Relaxed point defects in NaLiZnO2 (C2/m)

Each is one defect in a periodic cell, named by the atoms that it adds and removes. Nearby atoms may have rearranged, and its site needn't be the most stable one. Unless it was free, the lattice is the bulk crystal's, which may come from another functional.

Na in place of one Zn atom (Li16Na17O32Zn15, charge -1), loosely relaxed in r2SCAN:
80
Lattice="4.7113 -6.4331 -6.238 -4.7113 -6.4331 6.238 -10.829 0 -0.1828" pbc="T T T"
Na -4.992 -6.437 -5.592
O -2.091 -6.437 -5.419
Zn -2.75 -8.043 -4.536
Zn -2.75 -4.832 -4.533
Zn 2.684 -6.435 -4.246
O -4.525 -8.068 -3.748
Li -6.455 -8.036 -3.718
Li -1.059 -6.436 -3.686
O 0.823 -6.436 -3.731
Li -6.454 -4.836 -3.719
O -4.527 -4.803 -3.748
Li -4.994 -6.436 -2.861
Li -5.057 -9.66 -2.806
O -7.001 -9.64 -2.754
O -6.846 -6.436 -2.845
O -7.002 -3.23 -2.756
Li -5.058 -3.211 -2.808
O -1.59 -8.034 -2.74
Li 0.376 -8.003 -2.716
Li 0.377 -4.868 -2.714
O -1.591 -4.837 -2.738
Zn -8.789 -9.587 -1.955
Zn -8.788 -3.281 -1.957
Zn -3.343 -8.05 -1.932
Zn -3.344 -4.82 -1.93
Na -8.716 -6.435 -1.768
O -9.433 -11.275 -1.158
O -9.436 -1.597 -1.159
O -4.1 -9.639 -1.08
O -9.78 -8.216 -1.075
O -4.048 -6.436 -1.071
O -9.776 -4.653 -1.076
O -4.102 -3.23 -1.081
Na -6.387 -8.022 -0.953
Na -6.399 -4.855 -0.962
Na -6.613 -11.233 -0.94
Na -1.117 -6.435 -0.858
Na -6.609 -1.639 -0.944
Na -1.01 -9.549 -0.823
Na -1.008 -3.318 -0.821
Na -4.156 -11.3 0.736
Na -9.662 -9.716 0.677
Na -9.783 -6.431 0.662
Na -9.662 -3.154 0.679
Na -4.153 -1.573 0.734
O -6.806 -9.642 0.84
Na -4.106 -8.069 0.764
O -6.869 -6.435 0.808
Na -4.114 -4.802 0.762
O -6.802 -3.231 0.837
O -1.349 -11.27 0.98
O -1.454 -8.04 1.001
O -1.446 -4.829 1.003
O -1.351 -1.599 0.981
Zn -7.518 -8.046 1.686
Zn -7.517 -4.825 1.685
Zn -2.061 -9.693 1.851
Zn -2.087 -6.433 1.863
Zn -2.06 -3.178 1.852
Li -11.226 -8.05 2.526
O -9.286 -8.046 2.5
Li -11.223 -4.819 2.529
O -9.285 -4.824 2.5
Li -5.776 -9.652 2.578
O -3.86 -9.657 2.574
Li -5.798 -6.436 2.585
O -3.881 -6.435 2.592
Li -5.776 -3.219 2.577
O -3.86 -3.214 2.572
O -6.285 -8.05 3.51
Li -4.339 -8.049 3.541
O -11.676 -6.435 3.461
Li -9.74 -6.435 3.452
O -6.286 -4.821 3.509
Li -4.338 -4.821 3.542
Zn -13.462 -6.436 4.245
Zn -8.043 -8.081 4.304
Zn -8.043 -4.79 4.306
O -8.689 -6.436 5.146
Na -5.971 -6.435 5.449

Li in place of one O atom (Li17Na16O31Zn16, charge +1), loosely relaxed in r2SCAN:
80
Lattice="4.7113 -6.4331 -6.238 -4.7113 -6.4331 6.238 -10.829 0 -0.1828" pbc="T T T"
Na -5.4 -6.43 -5.588
Zn -2.756 -7.748 -4.511
Zn -2.757 -5.12 -4.516
Zn 2.726 -6.434 -4.326
Li -6.463 -8.065 -3.634
O -4.509 -8.024 -3.612
O 0.908 -6.433 -3.599
Li -6.464 -4.803 -3.631
O -4.509 -4.845 -3.615
Li -0.962 -6.432 -3.46
O -6.982 -9.668 -2.773
Li -5.039 -9.644 -2.815
O -6.98 -3.201 -2.77
Li -5.037 -3.225 -2.817
Li 0.426 -8.106 -2.716
O -6.971 -6.434 -2.707
Li -5.026 -6.434 -2.732
Li 0.428 -4.76 -2.714
O -1.527 -8.018 -2.646
O -1.524 -4.849 -2.644
Zn -8.771 -9.757 -2.007
Zn -8.808 -6.433 -1.985
Zn -8.768 -3.108 -2.004
Zn -3.298 -8.061 -1.839
Zn -3.297 -4.807 -1.841
O -9.388 -11.415 -1.235
O -9.425 -8.092 -1.156
O -9.423 -4.774 -1.155
O -9.383 -1.449 -1.236
O -4.119 -9.665 -1.027
O -4.116 -3.204 -1.027
Na -6.249 -10.936 -0.943
Na -6.86 -8.039 -0.919
Na -0.876 -6.434 -0.917
Na -6.862 -4.829 -0.916
Na -6.235 -1.936 -0.934
Na -1.055 -9.613 -0.798
O -3.7 -6.433 -0.759
Na -1.055 -3.257 -0.796
Na -9.512 -9.724 0.702
Na -9.513 -3.136 0.704
Na -3.964 -11.269 0.799
Na -4.554 -8.219 0.759
Na -9.677 -6.434 0.756
Na -4.553 -4.648 0.76
Na -3.96 -1.6 0.801
O -6.906 -9.745 0.945
O -6.877 -6.434 0.882
O -6.908 -3.123 0.946
O -1.309 -11.261 1.023
O -1.327 -7.992 0.99
O -1.328 -4.88 0.99
O -1.315 -1.609 1.023
Zn -2.497 -6.437 1.055
Zn -7.514 -8.075 1.775
Zn -7.516 -4.794 1.775
Zn -2.003 -9.59 1.851
Zn -2.004 -3.283 1.851
O -3.944 -6.433 2.404
Li -5.853 -9.727 2.622
O -3.834 -9.629 2.575
O -9.28 -8.014 2.584
Li -11.263 -7.898 2.602
Li -5.85 -6.434 2.583
Li -11.261 -4.972 2.599
O -9.28 -4.856 2.584
O -3.837 -3.238 2.575
Li -5.854 -3.141 2.621
O -6.287 -8.062 3.535
Li -4.403 -8.043 3.501
O -6.289 -4.805 3.535
Li -4.407 -4.823 3.501
Zn -13.48 -6.427 3.64
Li -9.728 -6.435 3.608
O -11.589 -6.436 3.938
Zn -8.053 -8.076 4.335
Zn -8.055 -4.793 4.336
O -8.59 -6.435 5.276
Na -6.036 -6.436 5.367
Li -12.713 -6.45 5.623

Li in place of one O atom (Li17Na16O31Zn16, charge +3), relaxed in r2SCAN:
80
Lattice="4.7113 -6.4331 -6.238 -4.7113 -6.4331 6.238 -10.829 0 -0.1828" pbc="T T T"
Na -5.291 -6.252 -5.679
Zn 2.596 -6.403 -4.407
Zn -2.853 -4.403 -4.341
O -4.667 -8.042 -4.165
Li -6.545 -8.024 -3.864
O -4.546 -4.894 -3.805
Li -6.502 -4.833 -3.764
O 0.788 -6.407 -3.68
Zn -2.932 -8.318 -3.622
Li -1.056 -6.423 -3.38
Li -5.049 -9.535 -2.909
Li -4.962 -6.57 -2.926
O -6.959 -6.446 -2.858
Li -5.022 -3.277 -2.901
O -6.95 -3.207 -2.892
O -6.953 -9.613 -2.849
Li 0.435 -8.017 -2.681
O -1.645 -4.793 -2.733
Li 0.417 -4.793 -2.732
O -1.518 -7.993 -2.443
Zn -8.696 -9.58 -2.004
Zn -8.684 -6.431 -2.017
Zn -8.708 -3.247 -2.034
Zn -3.374 -4.931 -1.822
O -4.114 -9.569 -1.158
O -9.454 -4.853 -1.187
O -9.358 -11.196 -1.132
O -9.449 -7.992 -1.137
O -4.193 -6.474 -1.053
O -4.108 -3.233 -1.133
Na -6.243 -1.84 -1.076
O -9.272 -1.596 -1.123
Na -6.388 -10.988 -1.042
Na -6.347 -7.977 -1.016
Zn -2.953 -7.988 -0.991
Na -6.376 -4.994 -1.037
Na -0.937 -9.826 -0.873
Na -1.453 -3.156 -0.878
Na -0.698 -6.313 -0.729
Li -8.43 -1.96 0.437
Na -9.644 -9.571 0.592
Na -10.172 -3.561 0.583
Na -4.121 -11.144 0.719
O -1.746 -8.022 0.683
Na -9.292 -6.401 0.659
Na -4.266 -4.842 0.818
Na -4.056 -1.627 0.758
O -1.388 -11.254 0.933
O -6.592 -9.602 0.891
O -6.745 -6.332 0.891
O -1.369 -4.81 0.938
O -1.541 -1.597 0.9
Na -4.531 -7.995 1.03
O -6.843 -2.879 1.037
Zn -7.384 -7.964 1.732
Zn -7.419 -4.671 1.691
Zn -2.083 -9.629 1.783
Zn -2.113 -6.412 1.785
Zn -2.081 -3.234 1.842
O -9.221 -8.068 2.42
O -9.234 -4.776 2.444
Li -11.167 -8.025 2.487
Li -11.204 -4.838 2.513
Li -5.665 -3.162 2.617
O -3.833 -3.197 2.637
Li -5.68 -9.602 2.699
O -3.818 -9.606 2.659
O -3.842 -6.401 2.661
Li -5.787 -6.337 2.691
O -11.658 -6.45 3.356
Li -9.749 -6.394 3.356
O -6.301 -8.001 3.55
O -6.295 -4.734 3.541
Li -4.284 -4.81 3.574
Li -4.288 -7.982 3.667
Zn -13.371 -6.377 4.247
Zn -8.142 -8.02 4.252
Zn -8.119 -4.756 4.256
O -8.847 -6.403 5.133
Na -6.173 -6.428 5.381

Li in place of one O atom (Li17Na16O31Zn16, charge +2, atomic moments summing to 0.5 μB), relaxed in r2SCAN:
80
Lattice="4.7113 -6.4331 -6.238 -4.7113 -6.4331 6.238 -10.829 0 -0.1828" pbc="T T T"
Na -5.252 -6.217 -5.651
Zn -2.683 -4.889 -4.474
Zn 2.623 -6.404 -4.396
O -4.664 -8.03 -4.176
Li -6.532 -8.021 -3.855
Zn -2.835 -8.025 -3.816
O -4.501 -4.858 -3.774
Li -6.471 -4.813 -3.755
O 0.844 -6.415 -3.62
Li -0.986 -6.407 -3.38
Li -4.988 -9.498 -2.922
Li -4.973 -6.555 -2.918
O -6.955 -3.192 -2.895
Li -5 -3.245 -2.913
O -6.95 -9.603 -2.842
O -6.949 -6.438 -2.845
Li 0.433 -8.032 -2.66
Li 0.414 -4.779 -2.692
O -1.586 -4.813 -2.637
O -1.516 -7.983 -2.457
Zn -8.7 -9.608 -2.012
Zn -8.693 -6.444 -2.013
Zn -8.711 -3.237 -2.048
Zn -3.405 -4.903 -1.908
O -9.437 -11.2 -1.167
O -9.419 -4.844 -1.166
O -9.328 -1.599 -1.152
O -4.165 -9.581 -1.102
O -9.434 -8.02 -1.127
Zn -2.97 -8.022 -1.07
O -4.182 -6.472 -1.075
O -4.107 -3.215 -1.12
Na -6.248 -1.768 -1.071
Na -6.334 -10.989 -1.013
Na -6.371 -7.982 -0.999
Na -6.414 -4.961 -1.015
Na -1.502 -3.156 -0.875
Na -0.808 -9.793 -0.802
Na -0.782 -6.264 -0.744
Li -8.46 -1.962 0.39
Na -9.324 -9.644 0.642
Na -10.187 -3.565 0.587
O -1.793 -8.017 0.671
Na -9.294 -6.413 0.663
Na -4.16 -11.196 0.754
Na -4.243 -4.849 0.778
Na -4.104 -1.622 0.765
O -1.377 -11.262 0.946
O -6.755 -9.657 0.924
O -6.778 -6.329 0.908
O -1.541 -1.6 0.907
Na -4.507 -8.026 1.011
O -1.375 -4.797 0.963
O -6.862 -2.89 1.006
Zn -7.447 -4.649 1.703
Zn -2.095 -9.634 1.766
Zn -7.391 -7.994 1.75
Zn -2.124 -6.415 1.79
Zn -2.098 -3.221 1.852
O -9.238 -8.021 2.444
Li -11.162 -8.026 2.467
Li -11.21 -4.826 2.534
O -9.25 -4.764 2.462
O -3.845 -9.625 2.64
O -3.867 -6.406 2.644
Li -5.725 -3.151 2.647
O -3.861 -3.193 2.624
Li -5.78 -9.652 2.685
Li -5.812 -6.336 2.675
O -11.685 -6.451 3.353
Li -9.754 -6.375 3.364
Li -4.319 -4.811 3.544
O -6.308 -8.002 3.557
Li -4.325 -8.002 3.641
O -6.301 -4.734 3.561
Zn -13.401 -6.372 4.246
Zn -8.147 -8.003 4.261
Zn -8.105 -4.727 4.285
O -8.831 -6.385 5.142
Na -6.133 -6.419 5.377

Zn in place of one O atom (Li16Na16O31Zn17, charge +2), loosely relaxed in r2SCAN:
80
Lattice="4.7113 -6.4331 -6.238 -4.7113 -6.4331 6.238 -10.829 0 -0.1828" pbc="T T T"
Zn -3.283 -6.458 -6.206
Na -5.667 -6.402 -5.548
Zn -2.786 -8.15 -4.483
Zn -2.78 -4.75 -4.5
Zn 2.584 -6.434 -4.3
O -4.575 -8.044 -3.767
O -4.575 -4.824 -3.768
Li -6.514 -8.057 -3.676
Li -6.521 -4.806 -3.668
O 0.8 -6.436 -3.595
Li -1.07 -6.439 -3.513
Li -5.018 -9.626 -2.878
Li -5.045 -6.436 -2.872
Li -5.017 -3.237 -2.884
O -6.948 -9.657 -2.789
O -6.994 -6.433 -2.782
O -6.947 -3.207 -2.791
Li 0.39 -8.074 -2.651
O -1.629 -8.038 -2.722
O -1.63 -4.838 -2.728
Li 0.385 -4.794 -2.655
Zn -8.698 -9.681 -1.929
Zn -3.4 -8.008 -1.897
Zn -8.751 -6.431 -1.928
Zn -3.405 -4.856 -1.91
Zn -8.693 -3.196 -1.927
O -4.088 -9.651 -1.086
O -9.427 -8.063 -1.118
O -4.161 -6.431 -1.068
O -9.439 -4.804 -1.118
O -4.082 -3.213 -1.089
O -9.158 -11.401 -0.999
Na -6.219 -10.924 -1
Na -6.215 -1.961 -0.996
O -9.123 -1.468 -0.987
Na -6.491 -7.951 -0.942
Na -1.092 -6.429 -0.86
Na -6.454 -4.929 -0.942
Na -1.358 -9.624 -0.824
Na -1.381 -3.237 -0.826
Na -9.757 -9.625 0.646
Na -9.785 -3.237 0.643
Na -9.654 -6.434 0.685
Na -4.077 -11.211 0.784
Na -4.303 -8.048 0.793
Na -4.293 -4.814 0.796
Na -4.077 -1.656 0.784
O -6.66 -9.642 0.906
O -1.37 -8.068 0.932
O -6.718 -6.435 0.9
O -1.374 -4.795 0.932
O -6.644 -3.233 0.91
O -1.424 -11.279 1.004
O -1.417 -1.586 1.002
Zn -7.45 -8.047 1.692
Zn -2.052 -6.433 1.687
Zn -7.449 -4.825 1.693
Zn -2.051 -9.624 1.891
Zn -2.048 -3.236 1.895
O -9.226 -8.05 2.473
Li -11.17 -8.03 2.486
Li -11.169 -4.834 2.484
O -9.224 -4.811 2.474
O -3.82 -6.437 2.595
Li -5.751 -9.638 2.656
O -3.808 -9.608 2.717
Li -5.786 -6.434 2.652
O -3.807 -3.262 2.718
Li -5.738 -3.239 2.659
O -11.598 -6.431 3.354
Li -9.741 -6.431 3.418
O -6.265 -8.042 3.606
Li -4.358 -8.022 3.598
Li -4.356 -4.85 3.613
O -6.265 -4.829 3.609
Zn -13.395 -6.43 3.958
Zn -8.101 -8.054 4.249
Zn -8.098 -4.807 4.255
O -8.753 -6.432 5.176
Na -6.262 -6.434 5.4

Zn in place of one O atom (Li16Na16O31Zn17, charge +4), loosely relaxed in r2SCAN:
80
Lattice="4.7113 -6.4331 -6.238 -4.7113 -6.4331 6.238 -10.829 0 -0.1828" pbc="T T T"
Na -5.092 -6.434 -5.609
O -1.943 -6.433 -5.348
Zn 2.439 -6.434 -4.64
Zn -2.751 -7.988 -4.537
Zn -2.751 -4.878 -4.537
Li -6.358 -8.178 -3.888
Li -6.358 -4.689 -3.888
O -4.535 -8.039 -3.756
O -4.535 -4.828 -3.756
O 0.885 -6.433 -3.567
Li -1.097 -6.434 -3.496
Li -5.078 -9.718 -2.863
Li -4.645 -6.434 -2.908
Li -5.077 -3.149 -2.863
O -6.998 -9.619 -2.849
O -6.997 -3.248 -2.849
Li 0.346 -8.096 -2.659
Li 0.345 -4.771 -2.659
O -1.581 -8.037 -2.63
O -1.581 -4.831 -2.631
Zn -8.806 -9.796 -2.115
Zn -8.806 -3.071 -2.115
Zn -9.036 -6.434 -1.956
Zn -3.339 -8.237 -1.94
Zn -3.34 -4.63 -1.939
O -9.61 -11.327 -1.256
O -9.61 -1.54 -1.255
O -9.235 -8.109 -1.178
O -9.235 -4.757 -1.178
O -4.219 -9.731 -1.125
O -4.073 -6.434 -1.124
O -4.221 -3.135 -1.125
Na -6.394 -11.295 -1.031
Na -6.396 -1.569 -1.032
Na -6.806 -8.417 -0.908
Na -6.806 -4.451 -0.908
Na -1.075 -9.763 -0.825
Na -1.417 -6.432 -0.783
Na -1.077 -3.105 -0.827
Zn -5.163 -6.43 0.378
Na -9.543 -9.651 0.588
Na -9.547 -3.217 0.587
Na -3.937 -8.555 0.722
Na -9.504 -6.433 0.67
Na -3.939 -4.313 0.722
Na -4.564 -11.325 0.802
O -6.965 -6.433 0.831
Na -4.565 -1.54 0.802
O -6.737 -9.7 0.919
O -1.578 -8.093 0.927
O -1.578 -4.773 0.927
O -6.735 -3.166 0.918
O -1.296 -11.355 1.006
O -1.296 -1.513 1.006
Zn -2.041 -9.758 1.84
Zn -7.525 -8.166 1.8
Zn -2.205 -6.433 1.792
Zn -7.525 -4.7 1.799
Zn -2.041 -3.109 1.84
O -4.184 -6.434 2.075
Li -11.263 -8.032 2.377
O -9.323 -8.024 2.428
Li -11.263 -4.834 2.378
O -9.323 -4.842 2.428
O -3.863 -9.69 2.608
O -3.863 -3.177 2.609
Li -5.806 -9.668 2.667
Li -6.026 -6.433 2.708
Li -5.806 -3.199 2.667
O -11.802 -6.433 3.346
Li -9.817 -6.433 3.333
Li -4.402 -7.966 3.355
Li -4.402 -4.901 3.356
O -6.359 -8.043 3.559
O -6.359 -4.823 3.56
Zn -8.104 -7.965 4.381
Zn -13.367 -6.433 4.382
Zn -8.103 -4.902 4.382
O -8.95 -6.434 5.189
Na -5.656 -6.434 5.346

Zn in place of one O atom (Li16Na16O31Zn17, charge -2), loosely relaxed in r2SCAN:
80
Lattice="4.7113 -6.4331 -6.238 -4.7113 -6.4331 6.238 -10.829 0 -0.1828" pbc="T T T"
Zn -1.722 -6.431 -5.834
Na -5.186 -6.435 -5.465
Zn 2.687 -6.434 -4.381
O -4.485 -8.098 -3.843
O -4.486 -4.768 -3.845
Li -6.487 -8.06 -3.683
Li -6.488 -4.806 -3.684
O 0.956 -6.432 -3.511
Li -1.067 -6.433 -3.384
Li -4.971 -9.632 -2.905
Li -4.972 -3.234 -2.906
O -6.974 -9.618 -2.764
O -6.912 -6.433 -2.798
Li -4.984 -6.433 -2.844
O -6.975 -3.248 -2.763
Li 0.439 -8.099 -2.564
Li 0.438 -4.765 -2.564
O -1.402 -8.08 -2.426
O -1.402 -4.786 -2.424
Zn -3.268 -8.043 -2.1
Zn -3.268 -4.822 -2.102
Zn -8.767 -6.432 -1.998
Zn -8.77 -9.84 -1.938
Zn -8.77 -3.024 -1.938
O -9.767 -11.301 -1.206
O -4.005 -6.432 -1.21
O -9.767 -1.563 -1.206
O -3.991 -9.649 -1.138
O -9.249 -8.092 -1.103
O -9.249 -4.772 -1.102
O -3.992 -3.217 -1.138
Na -6.073 -10.588 -0.956
Na -6.074 -2.278 -0.957
Na -1.29 -9.769 -0.863
Na -6.811 -7.912 -0.907
Na -6.81 -4.953 -0.906
Na -1.29 -3.098 -0.862
Na -1.363 -6.433 -0.701
Na -9.991 -9.555 0.586
Na -4.36 -8.061 0.619
Na -4.359 -4.806 0.618
Na -9.987 -3.305 0.589
Na -9.693 -6.432 0.665
O -7.04 -6.432 0.846
Na -4.122 -11.234 0.932
O -6.563 -9.354 0.908
O -6.56 -3.512 0.909
Na -4.125 -1.632 0.933
O -1.39 -11.245 1.011
O -1.306 -8.043 1.022
O -1.306 -4.824 1.022
O -1.387 -1.622 1.012
Zn -7.564 -11.051 1.233
Zn -7.558 -1.815 1.24
Zn -7.587 -8.027 1.79
Zn -7.586 -4.837 1.79
Zn -2.066 -9.599 1.871
Zn -2.066 -3.267 1.87
Zn -2.177 -6.433 1.962
O -4.055 -6.433 2.243
Li -5.885 -6.433 2.493
O -3.823 -9.624 2.638
Li -11.262 -8.022 2.58
O -9.352 -8.005 2.566
O -9.351 -4.862 2.567
Li -11.261 -4.845 2.579
O -3.822 -3.241 2.638
Li -5.787 -9.667 2.673
Li -5.785 -3.201 2.674
Li -4.309 -7.902 3.425
O -11.833 -6.433 3.378
Li -4.308 -4.964 3.424
Li -9.946 -6.433 3.506
O -6.361 -7.974 3.577
O -6.36 -4.892 3.577
Zn -8.106 -7.942 4.365
Zn -8.105 -4.925 4.365
Zn -13.011 -6.432 4.998
O -9.023 -6.433 5.259
Na -5.567 -6.433 5.299

Zn in place of one O atom (Li16Na16O31Zn17, charge +3, atomic moments summing to 0.5 μB), loosely relaxed in r2SCAN:
80
Lattice="4.7113 -6.4331 -6.238 -4.7113 -6.4331 6.238 -10.829 0 -0.1828" pbc="T T T"
Na -5.14 -6.433 -5.583
O -1.973 -6.434 -5.37
Zn -2.768 -7.989 -4.544
Zn 2.56 -6.434 -4.486
Zn -2.767 -4.878 -4.544
Li -6.415 -8.108 -3.784
Li -6.415 -4.759 -3.784
O -4.546 -8.033 -3.745
O -4.546 -4.834 -3.745
O 0.848 -6.433 -3.634
Li -1.098 -6.433 -3.526
Li -5.089 -9.709 -2.868
Li -4.78 -6.433 -2.856
Li -5.088 -3.158 -2.868
O -7.004 -9.654 -2.825
O -7.004 -3.213 -2.825
O -1.583 -8.03 -2.642
Li 0.373 -8.03 -2.641
O -1.583 -4.836 -2.642
Li 0.373 -4.836 -2.641
Zn -8.83 -9.75 -2.084
Zn -8.689 -6.433 -2.111
Zn -8.83 -3.117 -2.084
Zn -3.348 -8.208 -1.954
Zn -3.348 -4.658 -1.955
O -9.611 -11.322 -1.255
O -9.611 -1.544 -1.255
O -9.274 -8.052 -1.195
O -9.275 -4.815 -1.194
O -4.2 -9.726 -1.134
O -4.045 -6.433 -1.103
O -4.2 -3.14 -1.134
Na -6.387 -11.28 -1.019
Na -6.387 -1.586 -1.02
Na -6.838 -8.362 -0.918
Na -6.839 -4.504 -0.918
Na -1.099 -9.74 -0.839
Na -1.333 -6.434 -0.798
Na -1.1 -3.126 -0.839
Zn -5.161 -6.436 0.372
Na -9.625 -9.657 0.593
Na -9.485 -6.434 0.557
Na -9.626 -3.21 0.593
Na -3.929 -8.569 0.72
Na -3.928 -4.296 0.722
Na -4.481 -11.367 0.812
Na -4.481 -1.499 0.812
O -6.741 -9.697 0.906
O -1.58 -8.094 0.929
O -6.953 -6.433 0.855
O -1.579 -4.773 0.928
O -6.74 -3.17 0.906
O -1.272 -11.33 0.997
O -1.271 -1.537 0.997
Zn -7.532 -8.172 1.789
Zn -2.209 -6.433 1.787
Zn -7.533 -4.695 1.789
Zn -2.027 -9.763 1.863
Zn -2.027 -3.104 1.862
O -4.185 -6.433 2.075
Li -11.27 -8.025 2.384
O -9.33 -8.03 2.412
Li -11.27 -4.841 2.384
O -9.33 -4.837 2.412
O -3.86 -9.7 2.615
O -3.86 -3.167 2.616
Li -5.792 -9.688 2.657
Li -6.021 -6.433 2.709
Li -5.792 -3.179 2.658
O -11.809 -6.433 3.344
Li -9.826 -6.433 3.304
Li -4.396 -7.972 3.365
Li -4.396 -4.895 3.366
O -6.359 -8.049 3.552
O -6.358 -4.817 3.552
Zn -8.115 -7.97 4.353
Zn -13.36 -6.433 4.402
Zn -8.115 -4.896 4.353
O -8.97 -6.433 5.144
Na -5.706 -6.434 5.376

Zn in place of one O atom (Li16Na16O31Zn17, charge -1, atomic moments summing to 0.6 μB), loosely relaxed in r2SCAN:
80
Lattice="4.7113 -6.4331 -6.238 -4.7113 -6.4331 6.238 -10.829 0 -0.1828" pbc="T T T"
Zn -1.834 -6.429 -5.968
Na -4.949 -6.448 -5.48
Zn 2.664 -6.438 -4.416
O -4.457 -8.094 -3.829
O -4.476 -4.766 -3.845
Li -6.486 -8.051 -3.72
Li -6.495 -4.814 -3.727
O 0.893 -6.433 -3.569
Li -1.089 -6.429 -3.431
Li -4.974 -9.633 -2.905
Li -5.011 -6.429 -2.851
Li -4.985 -3.229 -2.906
O -6.973 -9.614 -2.794
O -6.945 -6.433 -2.824
O -6.971 -3.249 -2.798
O -1.489 -8.103 -2.556
Li 0.393 -8.096 -2.606
Li 0.401 -4.769 -2.594
O -1.47 -4.785 -2.535
Zn -3.319 -4.822 -2.057
Zn -8.774 -9.784 -1.985
Zn -3.331 -8.035 -2.022
Zn -8.791 -6.43 -2.045
Zn -8.766 -3.071 -1.985
O -9.652 -11.311 -1.19
O -4.057 -6.424 -1.182
O -9.591 -1.521 -1.182
O -4.006 -9.656 -1.099
O -9.3 -8.074 -1.134
O -9.285 -4.782 -1.13
O -4.016 -3.215 -1.113
Na -6.121 -10.526 -0.946
Na -6.819 -7.894 -0.904
Na -6.812 -4.979 -0.905
Na -6.146 -2.348 -0.927
Na -1.357 -9.73 -0.849
Na -1.323 -6.432 -0.752
Na -1.341 -3.161 -0.837
Na -9.937 -9.606 0.566
Na -4.406 -4.818 0.647
Na -9.854 -3.226 0.587
Na -4.414 -8.045 0.659
Na -9.687 -6.43 0.665
Na -4.134 -11.196 0.922
O -7.013 -6.443 0.867
Na -4.144 -1.674 0.91
O -1.436 -11.238 0.983
O -6.539 -9.347 0.952
O -1.324 -8.049 0.963
O -1.327 -4.822 0.967
O -6.551 -3.531 0.958
O -1.411 -1.627 0.983
Zn -7.434 -11.048 1.413
Zn -7.322 -1.797 1.547
Zn -7.576 -8.018 1.823
Zn -7.575 -4.868 1.823
Zn -2.066 -3.271 1.848
Zn -2.077 -9.59 1.85
Zn -2.184 -6.434 1.872
O -4.04 -6.435 2.288
Li -11.245 -8.029 2.527
Li -11.242 -4.834 2.521
O -9.334 -7.995 2.59
Li -5.874 -6.442 2.554
O -9.333 -4.869 2.594
Li -5.762 -9.589 2.718
O -3.824 -9.609 2.664
Li -5.746 -3.314 2.718
O -3.82 -3.255 2.653
O -11.814 -6.431 3.277
Li -4.282 -7.885 3.481
Li -9.96 -6.433 3.528
Li -4.288 -4.982 3.468
O -6.353 -7.968 3.649
O -6.354 -4.916 3.644
Zn -8.127 -7.936 4.397
Zn -8.124 -4.935 4.396
Zn -13.036 -6.385 4.763
O -9.077 -6.43 5.318
Na -5.568 -6.432 5.381

Zn in place of one O atom (Li16Na16O31Zn17, charge -3, atomic moments summing to 0.5 μB), loosely relaxed in r2SCAN:
80
Lattice="4.7113 -6.4331 -6.238 -4.7113 -6.4331 6.238 -10.829 0 -0.1828" pbc="T T T"
Zn -1.983 -6.436 -5.904
Na -5.006 -6.433 -5.489
Zn 2.68 -6.433 -4.413
O -4.541 -8.12 -3.78
O -4.54 -4.746 -3.78
Li -6.49 -8.056 -3.675
Li -6.489 -4.81 -3.676
O 0.925 -6.433 -3.537
Li -1.135 -6.433 -3.411
Li -5.003 -9.657 -2.869
Li -5.002 -3.208 -2.869
O -6.993 -9.633 -2.772
O -6.938 -6.433 -2.779
Li -4.999 -6.432 -2.827
O -6.992 -3.233 -2.772
Li 0.423 -8.093 -2.583
Li 0.423 -4.772 -2.583
O -1.418 -8.109 -2.427
O -1.417 -4.757 -2.426
Zn -3.293 -8.053 -2.053
Zn -3.292 -4.812 -2.053
Zn -8.78 -9.836 -1.964
Zn -8.783 -6.433 -2.008
Zn -8.78 -3.03 -1.964
O -9.76 -11.303 -1.234
O -4.017 -6.432 -1.176
O -9.76 -1.562 -1.234
O -4.026 -9.659 -1.119
O -9.275 -8.093 -1.114
O -9.275 -4.772 -1.113
O -4.027 -3.206 -1.118
Na -6.139 -10.602 -0.914
Na -6.82 -7.918 -0.9
Na -6.819 -4.947 -0.901
Na -6.14 -2.262 -0.914
Na -1.231 -9.782 -0.849
Na -1.232 -3.082 -0.849
Na -1.326 -6.433 -0.742
Na -9.909 -9.626 0.602
Na -4.353 -8.09 0.618
Na -4.353 -4.776 0.619
Na -9.908 -3.24 0.603
Na -9.671 -6.433 0.684
O -7.064 -6.432 0.841
Na -4.189 -11.274 0.918
O -6.543 -9.341 0.935
O -1.336 -8.075 0.949
O -1.335 -4.792 0.95
O -6.543 -3.523 0.935
Na -4.186 -1.592 0.918
O -1.355 -11.248 1.015
O -1.355 -1.618 1.015
Zn -7.444 -11.071 1.495
Zn -7.445 -1.794 1.496
Zn -2.072 -9.62 1.84
Zn -7.583 -8.028 1.811
Zn -2.195 -6.433 1.841
Zn -7.584 -4.837 1.811
Zn -2.071 -3.247 1.84
O -4.064 -6.433 2.206
Li -11.257 -8.027 2.505
Li -5.886 -6.433 2.478
Li -11.257 -4.839 2.505
O -3.823 -9.627 2.62
O -9.352 -8.005 2.563
O -9.353 -4.861 2.563
O -3.823 -3.239 2.621
Li -5.749 -9.62 2.695
Li -5.748 -3.247 2.695
O -11.84 -6.433 3.195
Li -4.303 -7.885 3.413
Li -4.304 -4.981 3.413
O -6.328 -7.977 3.569
Li -9.965 -6.433 3.558
O -6.328 -4.888 3.569
Zn -8.069 -7.947 4.393
Zn -8.069 -4.917 4.394
Zn -12.967 -6.433 4.827
O -8.884 -6.432 5.285
Na -5.544 -6.432 5.32
